Relaxed structures from a DFT study of C on Ga's site at the Ga core of the 90° Shockley partial in GaAs (F-43m)

They can include metastable forms and reference structures, such as a clean host or a free molecule. Learned potentials proposed many of the starting structures, and made any amorphous part.

The defect in the dipole's cell (As288CGa287, net moment 1 μB), relaxed in r2SCAN:
576
Lattice="19.6274 -19.6999 0.0151 21.968 19.6999 -0.0305 0 0 16.0337" pbc="T T T"
As 20.436 -16.828 0.014
Ga 22.721 -15.996 0.013
As 15.677 -13.533 0.019
As 22.618 -13.541 0.008
Ga 17.996 -12.712 0.019
As 10.984 -10.257 0.029
As 17.966 -10.25 0.015
Ga 13.314 -9.416 0.006
Ga 20.285 -9.435 0.009
As 20.321 -6.976 0.01
Ga 22.638 -6.154 0.002
Ga 29.485 -6.229 0.011
Ga 8.623 -6.092 0.023
Ga 15.705 -6.139 0.005
As 29.519 -3.789 -0.005
As 36.211 -3.767 0.007
As 15.83 -3.682 0.002
As 22.758 -3.694 0
As 8.537 -3.613 0.018
Ga 3.821 -2.863 0.017
Ga 18.19 -2.868 0.004
As 3.514 -0.405 0.049
As 18.526 -0.423 0.008
Ga 1.149 0.416 0.013
Ga 7.915 0.449 0.02
As 35.442 2.815 0.014
As 21.14 2.871 -0.005
As 14.361 2.977 -0.003
Ga 23.476 3.706 -0.01
Ga 37.747 3.704 0.001
Ga 16.643 3.753 -0.006
As 30.604 6.099 0.028
As 16.705 6.183 0.002
As 23.587 6.163 -0.005
Ga 32.944 6.948 0.01
Ga 19.002 6.995 -0.007
Ga 25.92 6.977 0
As 19.021 9.44 0
As 25.958 9.443 -0.001
Ga 14.425 10.204 0.018
Ga 21.321 10.267 -0.008
Ga 28.286 10.271 0.011
As 21.285 12.722 -0.008
As 28.269 12.744 -0.003
Ga 16.676 13.49 -0.004
Ga 23.589 13.546 -0.01
As 23.485 16.002 -0.017
Ga 18.84 16.806 -0.011
Ga 30.596 3.609 0.073
As 14.398 12.643 0.058
Ga 31.806 -3.011 0.161
Ga 13.937 0.592 0.274
As 32.29 -0.659 0.563
Ga 11.651 0.624 1.167
As 12.224 -3.523 1.817
Ga 12.172 -6.022 1.933
As 28.747 -0.481 1.946
As 34.689 -0.523 1.911
Ga 24.32 0.42 1.932
As 10.965 2.913 1.863
Ga 8.712 6.978 1.916
As 16.983 -16.82 2.023
Ga 19.284 -15.989 2.022
As 19.169 -13.534 2.019
As 26.043 -13.5 1.988
Ga 14.47 -12.746 2.027
Ga 21.471 -12.715 2.014
As 14.465 -10.258 2.018
As 21.435 -10.26 2.011
As 28.314 -10.285 1.969
Ga 30.619 -9.512 1.992
Ga 9.82 -9.389 2.032
Ga 16.799 -9.431 2.022
Ga 23.735 -9.435 2.007
As 30.611 -7.087 1.996
As 16.837 -6.961 2.027
As 23.762 -6.984 2.006
As 9.834 -6.89 2.022
Ga 19.174 -6.151 2.017
Ga 26.067 -6.18 1.996
As 5.041 -3.664 2.026
As 19.299 -3.69 2.023
As 26.154 -3.725 1.995
Ga 21.638 -2.859 2.003
Ga 28.458 -2.939 1.997
Ga 35.109 -2.923 2.022
Ga 14.673 -2.812 1.984
As 21.958 -0.41 1.991
Ga 17.495 0.414 2.039
Ga 39.302 0.423 1.983
As 4.231 2.867 2.003
As 17.71 2.87 2.002
As 24.634 2.868 1.985
Ga 34.173 3.551 2.026
Ga 20.016 3.702 2
Ga 27.013 3.661 1.991
Ga 6.468 3.768 1.983
Ga 13.204 3.817 1.961
As 27.091 6.135 1.997
As 34.105 6.063 2.007
As 13.268 6.233 1.992
As 20.126 6.156 1.998
Ga 29.441 6.939 2.037
Ga 15.572 6.988 2.006
Ga 22.437 6.989 1.998
As 15.58 9.422 2.018
As 22.475 9.447 1.999
As 29.466 9.432 2.015
Ga 17.869 10.25 2.004
Ga 24.791 10.273 2
As 17.831 12.696 2.003
As 24.769 12.736 1.997
Ga 20.118 13.53 1.997
Ga 27.088 13.573 2.003
As 20.012 15.98 1.988
Ga 22.292 16.817 1.985
As 22 19.276 1.978
Ga 32.89 -6.266 2.098
Ga 7.362 -2.788 2.071
As 15.209 -0.409 2.088
Ga 4.697 0.426 2.051
As 31.717 2.747 2.116
As 32.862 -3.838 2.183
As 7.106 -0.33 2.183
Ga 31.022 0.36 2.357
As 11.702 -0.352 3.555
Ga 11.178 -2.74 3.898
Ga 27.628 0.396 3.906
Ga 35.844 0.402 3.889
As 14.275 2.868 3.948
Ga 9.852 3.801 3.9
As 9.851 6.228 3.925
As 20.439 -16.827 4.026
Ga 22.724 -15.996 4.027
As 15.683 -13.531 4.029
As 22.62 -13.546 4.016
Ga 18.003 -12.712 4.023
Ga 24.906 -12.717 4.01
As 10.98 -10.258 4.031
As 17.971 -10.252 4.022
As 24.866 -10.275 4.006
Ga 27.166 -9.489 3.98
Ga 13.299 -9.373 4.007
Ga 20.289 -9.437 4.017
As 27.163 -7.055 3.993
As 20.322 -6.98 4.018
As 13.314 -6.876 3.982
Ga 29.471 -6.333 3.996
Ga 22.636 -6.156 4.011
Ga 15.674 -6.103 4.028
Ga 8.671 -6.005 4.033
As 29.467 -3.92 3.982
As 36.246 -3.751 4.02
As 22.75 -3.7 4.008
As 15.766 -3.637 4.039
As 8.701 -3.499 4.036
Ga 3.797 -2.879 4.022
Ga 25.067 -2.882 3.998
Ga 18.148 -2.846 4.022
As 3.483 -0.421 4.005
As 25.325 -0.428 3.981
As 38.207 -0.424 3.986
Ga 1.156 0.419 3.997
Ga 14.002 0.398 4.04
Ga 20.85 0.421 4.028
As 28.149 2.82 4.019
As 35.445 2.847 4.02
As 21.143 2.872 4.003
As 7.572 2.995 3.991
Ga 16.572 3.687 3.997
Ga 23.481 3.7 3.992
Ga 37.762 3.707 3.997
As 16.679 6.14 4.006
As 23.593 6.163 3.997
Ga 32.943 6.943 4.011
Ga 12.14 7.017 3.995
Ga 18.98 6.967 4.002
Ga 25.927 6.984 3.997
As 12.134 9.442 4.001
As 19.011 9.418 4.003
As 25.97 9.455 4
Ga 14.441 10.209 4.028
Ga 21.311 10.254 4.003
Ga 28.302 10.298 4.01
As 21.277 12.709 4.001
As 28.308 12.783 4.002
Ga 16.693 13.504 4.015
Ga 23.579 13.534 3.999
As 23.468 15.988 3.991
Ga 18.872 16.821 3.996
As 18.495 -0.403 4.092
Ga 30.583 3.591 4.111
As 30.6 6.087 4.066
As 14.425 12.638 4.059
Ga 31.684 -3.041 4.194
Ga 8.071 0.612 4.31
As 31.177 -0.637 4.705
Ga 10.315 0.614 5.315
As 28.872 -0.624 5.743
As 34.838 -0.464 5.924
As 10.945 2.932 5.878
Ga 8.707 7.009 5.944
As 16.977 -16.823 6.037
Ga 19.282 -15.995 6.036
As 19.169 -13.538 6.03
As 26.046 -13.504 6.024
Ga 14.505 -12.686 6.028
Ga 21.475 -12.722 6.026
As 21.436 -10.267 6.021
As 28.313 -10.257 5.989
As 14.475 -10.209 6.018
Ga 30.615 -9.477 6.019
Ga 9.815 -9.392 6.034
Ga 16.81 -9.415 6.023
Ga 23.738 -9.447 6.014
As 16.843 -6.954 6.021
As 23.759 -6.998 6.013
As 30.611 -7.05 6.025
As 9.825 -6.898 6.035
Ga 26.067 -6.211 6.003
Ga 19.178 -6.146 6.02
Ga 12.165 -6.037 6.01
As 26.136 -3.763 6.002
As 5.005 -3.704 6.021
As 19.298 -3.691 6.018
As 12.213 -3.55 6.001
Ga 28.438 -3.026 5.968
Ga 21.636 -2.864 6.012
Ga 35.097 -2.928 6.011
Ga 7.309 -2.821 6.02
As 21.95 -0.415 6.029
Ga 24.275 0.435 6
Ga 39.341 0.426 5.979
As 4.234 2.873 6.015
As 17.677 2.863 6.011
As 24.612 2.879 6.005
Ga 13.232 3.72 5.962
Ga 20.001 3.688 6.004
Ga 26.976 3.694 5.993
Ga 34.254 3.69 6.037
Ga 6.492 3.758 6.018
As 20.117 6.147 6.006
As 13.262 6.165 5.985
As 27.076 6.157 6.01
As 34.156 6.157 6.018
Ga 15.558 6.968 6.011
Ga 22.432 6.974 6.002
Ga 29.424 6.966 6.041
As 15.578 9.408 6.028
As 22.469 9.433 6.006
As 29.457 9.447 6.021
Ga 17.872 10.231 6.008
Ga 24.785 10.254 6.005
As 17.844 12.676 6.007
As 24.754 12.713 6.002
Ga 20.126 13.531 6.008
Ga 27.068 13.543 6
As 20.026 15.985 6.002
Ga 22.309 16.825 6.003
As 22.06 19.289 6.003
Ga 32.907 -6.276 6.076
As 32.879 -3.845 6.139
Ga 14.618 -2.772 6.061
As 6.755 -0.412 6.105
Ga 4.48 0.411 6.061
Ga 17.269 0.424 6.081
As 31.923 2.816 6.131
As 14.855 -0.32 6.219
Ga 32.59 0.428 6.398
As 10.218 -0.359 7.645
Ga 10.813 -2.744 7.914
As 25.49 -0.425 7.927
Ga 27.888 0.411 7.867
Ga 35.943 0.382 7.904
Ga 9.854 3.793 7.875
As 9.841 6.217 7.944
As 20.447 -16.826 8.044
Ga 22.735 -15.998 8.035
As 15.68 -13.526 8.033
As 22.632 -13.541 8.031
Ga 18.001 -12.708 8.033
Ga 24.916 -12.692 8.026
As 10.979 -10.245 8.043
As 17.968 -10.246 8.028
As 24.885 -10.247 8.021
Ga 13.303 -9.384 8.031
Ga 20.288 -9.432 8.023
Ga 27.189 -9.447 8.002
As 20.322 -6.974 8.023
As 27.208 -6.999 8.011
As 13.331 -6.895 8.017
Ga 22.641 -6.153 8.016
Ga 29.512 -6.205 8.025
Ga 8.596 -6.106 8.039
Ga 15.689 -6.124 8.028
As 36.235 -3.787 8.005
As 15.803 -3.667 8.026
As 22.76 -3.693 8.012
As 29.569 -3.748 8.013
As 8.512 -3.648 8.042
Ga 3.826 -2.864 8.043
Ga 18.166 -2.862 8.026
Ga 25.083 -2.868 7.997
As 18.466 -0.415 8.042
As 38.251 -0.433 7.985
Ga 20.806 0.423 8.013
As 35.453 2.824 8.029
As 7.633 2.862 7.985
As 21.127 2.87 8.013
As 28.187 2.852 7.97
As 14.334 2.984 8.009
Ga 16.624 3.742 8.018
Ga 23.465 3.705 8.007
Ga 37.761 3.712 8.016
As 30.604 6.103 8.039
As 16.704 6.179 8.017
As 23.578 6.161 8.013
Ga 12.141 6.989 7.981
Ga 19 6.991 8.012
Ga 25.912 6.973 8.016
Ga 32.941 6.96 8.02
As 12.137 9.415 7.994
As 19.022 9.438 8.017
As 25.948 9.436 8.016
Ga 14.435 10.213 8.032
Ga 21.322 10.263 8.012
Ga 28.275 10.26 8.027
As 21.288 12.718 8.013
As 28.251 12.727 8.013
Ga 16.694 13.473 8.006
Ga 23.591 13.543 8.011
As 23.49 15.999 8.008
Ga 18.86 16.801 8.005
As 3.518 -0.409 8.135
Ga 1.169 0.419 8.079
Ga 7.922 0.379 8.087
Ga 30.598 3.612 8.08
As 14.409 12.649 8.07
Ga 31.884 -3.016 8.202
Ga 13.832 0.612 8.361
As 32.445 -0.626 8.696
Ga 11.561 0.668 9.416
As 34.72 -0.612 9.779
As 12.196 -3.459 9.927
As 28.774 -0.477 9.933
Ga 24.317 0.423 9.94
As 10.954 3.002 9.877
As 16.986 -16.816 10.042
Ga 19.289 -15.984 10.041
As 19.17 -13.531 10.034
As 26.059 -13.535 10.018
Ga 14.469 -12.742 10.037
Ga 21.473 -12.712 10.026
As 14.464 -10.255 10.029
As 21.439 -10.258 10.024
As 28.312 -10.276 10.005
Ga 30.62 -9.517 10.014
Ga 16.799 -9.431 10.034
Ga 23.741 -9.433 10.02
As 30.609 -7.09 10.017
As 16.837 -6.961 10.037
As 23.769 -6.982 10.018
As 9.829 -6.887 10.039
Ga 19.175 -6.152 10.028
Ga 26.075 -6.178 10.009
Ga 12.157 -5.983 9.998
As 19.3 -3.692 10.03
As 26.165 -3.722 10.003
Ga 35.11 -3.031 10.026
Ga 21.638 -2.859 10.013
Ga 28.471 -2.935 10.01
Ga 14.66 -2.805 10.02
As 21.956 -0.411 9.996
Ga 39.28 0.429 10.011
As 4.253 2.861 10.028
As 17.701 2.864 10.024
As 24.634 2.87 9.997
Ga 34.158 3.567 10.028
Ga 6.509 3.718 9.969
Ga 20.01 3.699 10.021
Ga 27.013 3.663 10.005
Ga 13.21 3.848 9.974
As 27.09 6.135 10.012
As 34.101 6.073 10.016
As 20.121 6.154 10.02
As 13.274 6.256 10.011
Ga 29.439 6.943 10.05
Ga 8.71 6.991 9.961
Ga 15.58 6.994 10.019
Ga 22.434 6.986 10.019
As 15.584 9.426 10.035
As 22.473 9.445 10.02
As 29.466 9.434 10.029
Ga 17.874 10.249 10.023
Ga 24.79 10.272 10.019
As 17.833 12.695 10.026
As 24.771 12.735 10.018
Ga 20.12 13.527 10.017
Ga 27.09 13.575 10.021
As 20.01 15.979 10.012
Ga 22.291 16.816 10.007
As 21.974 19.273 10.014
Ga 9.82 -9.385 10.05
Ga 32.895 -6.307 10.119
As 5.047 -3.658 10.05
Ga 7.363 -2.761 10.086
Ga 4.745 0.425 10.125
Ga 17.435 0.411 10.091
As 31.707 2.767 10.135
As 32.858 -3.879 10.228
As 15.117 -0.397 10.167
As 7.185 -0.3 10.314
Ga 31.029 0.382 10.409
Ga 27.646 0.392 11.907
Ga 35.689 0.404 11.947
Ga 9.863 3.802 11.908
As 20.444 -16.823 12.042
Ga 22.731 -15.988 12.034
As 15.673 -13.541 12.038
As 22.616 -13.54 12.031
Ga 17.995 -12.719 12.036
Ga 24.904 -12.72 12.018
As 10.982 -10.26 12.047
As 17.968 -10.258 12.033
As 24.864 -10.277 12.02
Ga 27.161 -9.484 12.008
Ga 13.302 -9.386 12.023
Ga 20.287 -9.441 12.028
As 27.157 -7.052 12.015
As 20.324 -6.983 12.027
As 13.326 -6.89 12
Ga 29.467 -6.339 12.018
Ga 22.638 -6.156 12.02
Ga 15.686 -6.114 12.044
As 29.457 -3.925 11.999
As 22.753 -3.7 12.014
As 15.785 -3.65 12.047
Ga 3.794 -2.879 12.038
Ga 18.165 -2.855 12.036
Ga 25.069 -2.88 12.003
Ga 11.087 -2.669 12.002
As 3.465 -0.425 12.027
As 25.339 -0.426 11.98
As 38.083 -0.43 11.955
As 11.483 -0.176 11.962
Ga 1.137 0.422 12.022
Ga 20.867 0.421 12.036
As 28.149 2.821 12.031
As 14.278 2.879 11.957
As 21.151 2.871 12.017
As 35.416 2.853 12.022
As 7.608 2.976 12.029
Ga 16.583 3.691 12.02
Ga 23.487 3.7 12.008
Ga 37.751 3.697 12.006
As 16.674 6.14 12.025
As 9.86 6.222 11.971
As 23.596 6.162 12.015
Ga 32.942 6.942 12.03
Ga 12.147 7.01 12.023
Ga 18.978 6.967 12.024
Ga 25.929 6.982 12.015
As 12.132 9.433 12.025
As 19.008 9.419 12.025
As 25.971 9.453 12.018
Ga 14.441 10.192 12.05
Ga 21.309 10.253 12.024
Ga 28.302 10.293 12.027
As 21.274 12.708 12.023
As 28.306 12.779 12.021
Ga 16.686 13.49 12.039
Ga 23.577 13.533 12.018
As 23.465 15.987 12.012
Ga 18.848 16.817 12.009
Ga 8.672 -6.028 12.053
As 36.227 -3.76 12.061
As 8.673 -3.523 12.06
As 18.517 -0.411 12.098
Ga 13.929 0.44 12.148
Ga 30.572 3.611 12.132
As 30.595 6.099 12.08
As 14.422 12.617 12.087
Ga 31.671 -3.05 12.226
Ga 8.322 0.684 12.516
As 31.144 -0.644 12.7
C 10.306 0.713 13.423
As 28.854 -0.636 13.761
As 10.857 2.669 13.829
As 16.96 -16.825 14.046
Ga 19.27 -15.998 14.044
As 19.157 -13.542 14.044
As 26.041 -13.492 14.036
Ga 14.505 -12.702 14.044
Ga 21.463 -12.723 14.038
As 21.427 -10.268 14.036
As 28.309 -10.266 14.014
As 14.482 -10.23 14.027
Ga 30.61 -9.486 14.04
Ga 16.814 -9.426 14.038
Ga 23.728 -9.447 14.024
As 30.6 -7.062 14.046
As 16.855 -6.966 14.033
As 23.749 -6.997 14.027
Ga 19.188 -6.154 14.033
Ga 26.055 -6.21 14.02
Ga 12.18 -6.068 14.025
As 26.116 -3.763 14.016
As 5.004 -3.7 14.037
As 19.315 -3.699 14.029
As 12.256 -3.577 13.98
Ga 28.418 -3.04 13.986
Ga 21.65 -2.866 14.024
Ga 35.06 -2.922 14.049
Ga 7.311 -2.835 14.036
As 34.753 -0.464 13.996
As 21.977 -0.418 14.032
Ga 4.517 0.439 14.027
Ga 24.299 0.433 14.008
Ga 39.246 0.416 13.978
As 4.238 2.89 14.023
As 17.696 2.866 14.025
As 24.619 2.878 14.02
Ga 13.201 3.599 13.988
Ga 20.017 3.691 14.02
Ga 26.981 3.691 14.012
Ga 6.492 3.777 14.032
As 13.215 6.079 14.008
As 20.123 6.149 14.024
As 34.153 6.149 14.034
As 27.08 6.155 14.027
Ga 15.525 6.919 14.032
Ga 8.706 7.002 13.977
Ga 22.438 6.977 14.02
As 22.473 9.435 14.024
As 29.46 9.448 14.04
Ga 17.853 10.216 14.03
Ga 24.789 10.257 14.023
As 17.827 12.668 14.034
As 24.759 12.717 14.02
Ga 20.11 13.528 14.024
Ga 27.075 13.545 14.019
As 20.006 15.987 14.018
Ga 22.29 16.825 14.014
As 21.987 19.285 13.993
Ga 9.821 -9.401 14.056
As 9.835 -6.906 14.053
Ga 32.895 -6.288 14.096
Ga 14.662 -2.784 14.07
As 6.816 -0.412 14.087
Ga 17.333 0.422 14.089
As 31.9 2.829 14.141
Ga 34.234 3.681 14.064
Ga 29.425 6.967 14.063
As 15.557 9.371 14.051
As 32.853 -3.863 14.165
As 14.938 -0.335 14.221
Ga 32.47 0.43 14.424
As 10.193 -0.24 15.318
Ga 10.845 -2.723 15.809
As 25.493 -0.426 15.95
Ga 27.894 0.405 15.898
Ga 9.85 3.684 15.9
As 9.849 6.138 15.939
Ga 24.895 -12.682 16.033
As 24.87 -10.243 16.032
Ga 27.174 -9.452 16.017
As 27.184 -7.012 16.027
As 13.356 -6.938 16.014
Ga 25.079 -2.868 16.021
As 38.209 -0.433 16.009
Ga 20.85 0.422 16.019
Ga 35.878 0.354 16.015
As 28.187 2.848 15.992
As 7.583 2.898 16.022
Ga 12.131 6.962 16
As 12.13 9.393 16.01
